Relaxed structures: WOBr2I2

The amount of S in WOBr2I2 was varied, by putting it in place of one Br atom in cells of 30, 18 and 12 atoms. In each cell the atoms and the lattice relaxed.

WOBr2I2 (C2/m), relaxed in optPBE-vdW (VASP):
{"group": "C2/m", "cell": {"a": 13.592, "b": 3.824, "c": 9.408, "beta": 132.12}, "sites": [["Br", "4i", 0.2396, 0, 0.1652], ["I", "4i", 0.069, 0, 0.3475], ["O", "2b", 0, 0.5, 0], ["W", "2a", 0, 0, 0]]}

WOBr2I2 (C2/m), relaxed in vdW-DF-cx (SIESTA):
{"group": "C2/m", "cell": {"a": 12.781, "b": 3.781, "c": 8.926, "beta": 132.22}, "sites": [["Br", "4i", 0.2485, 0.5, 0.8319], ["I", "4i", 0.0782, 0, 0.3678], ["O", "2b", 0, 0.5, 0], ["W", "2a", 0, 0, 0]]}

S substituting for Br in WOBr2I2 (C2/m), 10% S, relaxed in r2SCAN+rVV10 (our DFT code):
30
Lattice="6.2209 0 -6.6976 -7.0303 0 -6.9937 -6.6256 9.3811 -0.148" pbc="T T T"
Br -5.285 5.614 -12.679
I -2.088 0 -11.29
I -2.112 3.744 -11.315
I -5.778 3.737 -9.401
I -5.757 7.515 -9.385
I 0.869 1.866 -9.237
Br -9.206 7.53 -8.15
Br -2.581 1.851 -8.002
Br -2.59 5.592 -8.024
Br 4.094 0 -7.846
O -7.004 1.896 -6.982
W -7.058 3.731 -7.011
O -7.026 5.633 -6.997
W -7.024 7.499 -6.989
W -6.807 0 -6.878
W -0.432 5.65 -6.863
O -0.402 0 -6.844
W -0.398 1.882 -6.841
O -0.4 3.748 -6.849
O -0.379 7.486 -6.834
S -4.927 0 -5.867
Br -4.88 3.768 -5.833
Br -4.869 7.527 -5.824
Br 1.757 1.854 -5.676
I -8.324 7.519 -4.612
I -1.698 1.863 -4.464
I -1.707 5.637 -4.469
I -5.373 5.644 -2.555
I 1.297 0 -2.4
Br -2.186 3.789 -1.178

S substituting for Br in WOBr2I2 (C2/m), 10% S, relaxed in rVV10 (our DFT code):
30
Lattice="6.2229 0 -6.7077 -7.0144 0 -6.9873 -6.6186 9.4945 -0.1398" pbc="T T T"
Br -5.216 5.681 -12.662
I -2.08 0 -11.255
I -2.103 3.79 -11.275
I -5.751 3.786 -9.438
I -5.731 7.609 -9.422
I 0.887 1.886 -9.282
Br -9.234 7.622 -8.155
Br -2.615 1.872 -8.015
Br -2.621 5.665 -8.038
Br 4.051 0 -7.87
O -6.984 1.916 -6.975
W -7.04 3.778 -7.004
O -7.012 5.7 -6.99
W -7.01 7.59 -6.98
W -6.781 0 -6.87
W -0.422 5.717 -6.864
O -0.396 0 -6.843
W -0.392 1.904 -6.84
O -0.393 3.795 -6.85
O -0.365 7.579 -6.835
S -4.872 0 -5.851
Br -4.821 3.813 -5.815
Br -4.813 7.618 -5.808
Br 1.806 1.876 -5.668
I -8.324 7.611 -4.563
I -1.706 1.883 -4.423
I -1.707 5.705 -4.428
I -5.355 5.708 -2.59
I 1.308 0 -2.443
Br -2.225 3.83 -1.191

S substituting for Br in WOBr2I2 (C2/m), 10% S, relaxed in optPBE-vdW (VASP):
30
Lattice="6.3756 0 -6.8507 -7.235 0 -7.1812 -6.8053 9.5129 -0.1652" pbc="T T T"
Br -5.484 5.692 -13.017
I -2.166 0 -11.603
I -2.18 3.796 -11.627
I -5.958 3.789 -9.614
I -5.943 7.618 -9.6
I 0.862 1.895 -9.435
Br -9.436 7.636 -8.357
Br -2.63 1.877 -8.192
Br -2.635 5.672 -8.212
Br 4.219 0 -8.02
O -7.208 1.923 -7.168
W -7.258 3.786 -7.195
O -7.231 5.712 -7.182
W -7.23 7.605 -7.176
W -7.023 0 -7.07
O -0.427 0 -7.013
W -0.425 1.908 -7.011
O -0.426 3.801 -7.017
W -0.452 5.727 -7.029
O -0.402 7.59 -7.002
S -5.124 0 -6.045
Br -5.054 3.821 -6.001
Br -5.047 7.633 -5.995
Br 1.758 1.88 -5.83
I -8.548 7.623 -4.772
I -1.743 1.89 -4.607
I -1.75 5.717 -4.611
I -5.528 5.724 -2.598
I 1.315 0 -2.432
Br -2.206 3.841 -1.196

S substituting for Br in WOBr2I2 (C2/m), 10% S, relaxed in vdW-DF-cx (SIESTA):
30
Lattice="6.0444 0 -6.5182 -6.7151 0 -6.6987 -6.3798 9.42 -0.0902" pbc="T T T"
Br -4.874 5.638 -12.184
I -1.893 0 -10.785
I -1.925 3.761 -10.802
I -5.506 3.767 -9.141
I -5.489 7.557 -9.127
I 0.89 1.863 -9.036
Br -8.924 7.574 -7.81
Br -2.544 1.846 -7.72
Br -2.551 5.619 -7.749
Br 3.889 0 -7.62
O -6.685 1.897 -6.693
W -6.742 3.751 -6.715
O -6.718 5.655 -6.701
W -6.714 7.532 -6.687
W -6.487 0 -6.602
O -0.335 0 -6.597
W -0.334 1.888 -6.596
O -0.338 3.765 -6.611
W -0.363 5.669 -6.625
O -0.306 7.523 -6.603
S -4.564 0 -5.622
Br -4.539 3.782 -5.575
Br -4.525 7.553 -5.573
Br 1.854 1.867 -5.482
I -7.968 7.554 -4.275
I -1.588 1.866 -4.185
I -1.589 5.659 -4.193
I -5.171 5.653 -2.532
I 1.256 0 -2.447
Br -2.215 3.801 -1.141

S substituting for Br in WOBr2I2 (C2/m), 16.7% S, relaxed in r2SCAN+rVV10 (our DFT code):
18
Lattice="6.6324 -5.6105 0.165 6.6324 5.6105 0.165 0.4222 -5.6105 6.8446" pbc="T T T"
W 0.23 0 0.103
O 6.658 -3.725 0.168
O 6.638 0 0.177
O 6.658 3.725 0.168
S 2.108 0 1.117
Br 8.78 -1.871 1.327
Br 8.78 1.871 1.327
I 5.316 -1.877 2.548
I 5.316 1.877 2.548
I 5.347 -5.611 2.553
I 8.309 -7.478 4.601
I 8.309 -3.743 4.601
I 8.342 0 4.591
Br 4.861 -7.443 5.849
Br 4.861 -3.778 5.849
Br 11.551 -5.611 6.021
W 7.032 -7.492 7.006
W 7.032 -3.729 7.006

S substituting for Br in WOBr2I2 (C2/m), 16.7% S, relaxed in rVV10 (our DFT code):
18
Lattice="6.6239 -5.6825 0.158 6.6239 5.6825 0.158 0.4147 -5.6825 6.8318" pbc="T T T"
W 0.239 0 0.102
O 6.654 -3.774 0.162
W 6.603 -1.905 0.157
O 6.627 0 0.171
W 6.603 1.905 0.157
O 6.654 3.774 0.162
S 2.147 0 1.124
Br 8.815 -1.892 1.329
Br 8.815 1.892 1.329
I 5.329 -5.682 2.586
I 5.296 -1.895 2.585
I 5.296 1.895 2.585
I 8.302 -7.567 4.537
I 8.302 -3.798 4.537
I 8.332 0 4.526
Br 4.803 -7.538 5.821
Br 4.803 -3.827 5.821
Br 11.475 -5.682 5.988

S substituting for Br in WOBr2I2 (C2/m), 16.7% S, relaxed in optPBE-vdW (VASP):
18
Lattice="6.8127 -5.6917 0.1941 6.8127 5.6917 0.1941 0.4593 -5.6917 7.0201" pbc="T T T"
W 0.224 0 0.102
O 6.843 -3.778 0.201
O 6.817 0 0.204
O 6.843 3.778 0.201
S 2.119 0 1.131
Br 8.987 -1.895 1.378
Br 8.987 1.895 1.378
I 5.501 -5.692 2.612
I 5.475 -1.904 2.604
I 5.475 1.904 2.604
I 8.549 -7.588 4.778
I 8.549 -3.795 4.778
I 8.574 0 4.766
Br 5.058 -7.556 6.033
Br 5.058 -3.827 6.033
Br 11.922 -5.692 6.238
W 7.254 -7.6 7.211
W 7.254 -3.784 7.211

S substituting for Br in WOBr2I2 (C2/m), 16.7% S, relaxed in vdW-DF-cx (SIESTA):
18
Lattice="6.3653 -5.6436 0.0931 6.3653 5.6436 0.0931 0.3376 -5.6436 6.5807" pbc="T T T"
W 6.345 -1.89 0.097
W 0.219 0 0.083
O 6.376 0 0.114
W 6.345 1.89 0.097
S 2.14 0 1.065
Br 8.545 -1.891 1.21
Br 8.545 1.891 1.21
I 5.131 -5.644 2.514
I 5.101 -1.876 2.517
I 5.101 1.876 2.517
I 7.913 -7.502 4.233
I 7.913 -3.785 4.233
I 7.943 0 4.212
Br 4.478 -7.466 5.561
Br 4.478 -3.821 5.561
Br 10.892 -5.644 5.666
O 6.723 -9.393 6.67
O 6.723 -1.894 6.67

S substituting for Br in WOBr2I2 (C2/m), 25% S, relaxed in r2SCAN+rVV10 (our DFT code):
12
Lattice="6.6245 1.8302 0.1509 -0.4136 -1.817 -6.7284 -0.0428 7.4706 -0.0568" pbc="T T T"
O -0.379 0.039 -6.735
W -0.17 1.922 -6.65
S 1.692 1.961 -5.623
Br 1.68 5.648 -5.648
I 4.828 7.493 -4.273
I 4.887 3.783 -4.234
I 1.223 -0.007 -2.43
I 1.265 3.728 -2.437
Br 4.403 1.828 -1.015
Br 4.416 5.499 -0.952
O -0.014 5.612 -0.052
W 6.574 1.83 0.122

S substituting for Br in WOBr2I2 (C2/m), 25% S, relaxed in rVV10 (our DFT code):
12
Lattice="6.6191 1.8597 0.1486 -0.4116 -1.8423 -6.7467 -0.0352 7.5634 -0.0544" pbc="T T T"
O -0.374 0.038 -6.751
W -0.166 1.943 -6.665
Br 1.732 5.71 -5.652
S 1.732 1.986 -5.642
I 4.883 3.828 -4.203
I 4.822 7.589 -4.245
I 1.235 -0.01 -2.47
I 1.283 3.774 -2.48
Br 4.356 1.865 -1.024
Br 4.37 5.58 -0.978
O -0.012 5.681 -0.049
W 6.571 1.86 0.122

S substituting for Br in WOBr2I2 (C2/m), 25% S, relaxed in optPBE-vdW (VASP):
12
Lattice="6.8201 1.8683 0.1911 -0.4715 -1.8229 -6.9009 -0.0309 7.579 -0.082" pbc="T T T"
O -0.427 0.06 -6.912
W -0.223 1.971 -6.837
S 1.648 2.006 -5.782
Br 1.667 5.753 -5.82
I 4.986 3.875 -4.367
I 4.963 7.644 -4.402
I 1.249 -0.015 -2.457
I 1.281 3.776 -2.477
Br 4.584 1.862 -0.992
Br 4.588 5.591 -0.95
O 0.004 5.695 -0.067
W 6.782 1.869 0.163

S substituting for Br in WOBr2I2 (C2/m), 25% S, relaxed in vdW-DF-cx (SIESTA):
12
Lattice="6.3385 1.8449 0.0968 -0.3391 -1.8532 -6.5391 -0.0352 7.5088 -0.0253" pbc="T T T"
O -0.3 0.013 -6.531
W -0.124 1.904 -6.451
S 1.802 1.971 -5.49
Br 1.783 5.616 -5.461
I 4.674 7.5 -4.058
I 4.757 3.765 -4.021
I 1.189 -0.008 -2.455
I 1.227 3.752 -2.467
Br 4.086 1.876 -1.023
Br 4.12 5.534 -0.979
W 6.286 1.844 0.079
O 6.301 7.483 0.064
